Relaxed point defects in Cu2HgSiTeS3 (Cm)

Each is one defect in a periodic cell, named by the atoms that it adds and removes. Nearby atoms may have rearranged, and its site needn't be the most stable one. Unless it was free, the lattice is the bulk crystal's, which may come from another functional.

One Cu vacancy (Cu15Hg8S24Si8Te8), relaxed in r2SCAN:
63
Lattice="-8.0263 -7.9747 0.0076 8.0263 -7.9747 -0.0076 -7.6736 0 10.6393" pbc="T T T"
Cu -4.008 -10.164 0.024
Cu 3.972 -5.765 0
Cu -3.957 -5.734 0.006
S -2.092 -14.264 1.101
S 2.004 -10.201 1.135
S -2.019 -9.73 1.146
S -2.005 -6.26 1.134
S 1.963 -5.708 1.139
S -5.977 -5.604 1.099
S -2.022 -1.728 1.125
S -6.043 -10.206 1.157
Si 1.989 -11.932 2.424
Si -2.099 -7.997 2.415
Si 5.903 -7.959 2.399
Si 1.935 -3.967 2.415
Hg -1.842 -12.116 2.522
Hg -5.942 -7.774 2.479
Hg -1.869 -3.978 2.549
Hg 2.128 -7.969 2.579
S 0.349 -11.954 3.849
S -3.73 -7.973 3.837
S 4.326 -7.987 3.883
S 0.33 -3.992 3.866
Te -4.142 -11.949 4.016
Te -8.192 -7.987 4.012
Te -0.175 -7.967 4.039
Te -4.13 -3.975 4.068
Cu -3.836 -14.154 5.315
Cu -7.827 -10.185 5.321
Cu 0.19 -10.183 5.31
Cu -3.823 -9.743 5.305
Cu -3.831 -6.209 5.318
Cu -7.842 -5.777 5.299
Cu 0.185 -5.765 5.341
Cu -3.777 -1.781 5.346
S -1.843 -10.214 6.449
S -9.871 -5.713 6.447
S -5.835 -1.742 6.424
S -5.855 -14.232 6.454
S -9.836 -10.217 6.492
S -5.852 -9.726 6.455
S -5.871 -6.256 6.453
S -1.858 -5.684 6.457
Si -1.914 -11.947 7.713
Si -5.923 -7.991 7.728
Si 2.09 -7.999 7.718
Si -1.871 -3.968 7.782
Hg -9.72 -7.951 7.922
Hg -1.627 -7.912 7.947
Hg -5.718 -3.959 7.89
Hg -5.807 -11.949 7.971
S -3.522 -11.949 9.155
S -7.511 -8.029 9.198
S 0.545 -7.965 9.165
S -3.527 -3.972 9.189
Te -3.983 -7.966 9.32
Te -8.018 -4.002 9.348
Te -12.025 -7.961 9.359
Te -8.049 -12.172 9.459
Cu -3.646 -10.168 10.62
Cu -7.677 -9.885 10.59
Cu -7.664 -6.222 10.619
Cu -7.648 -1.775 10.608
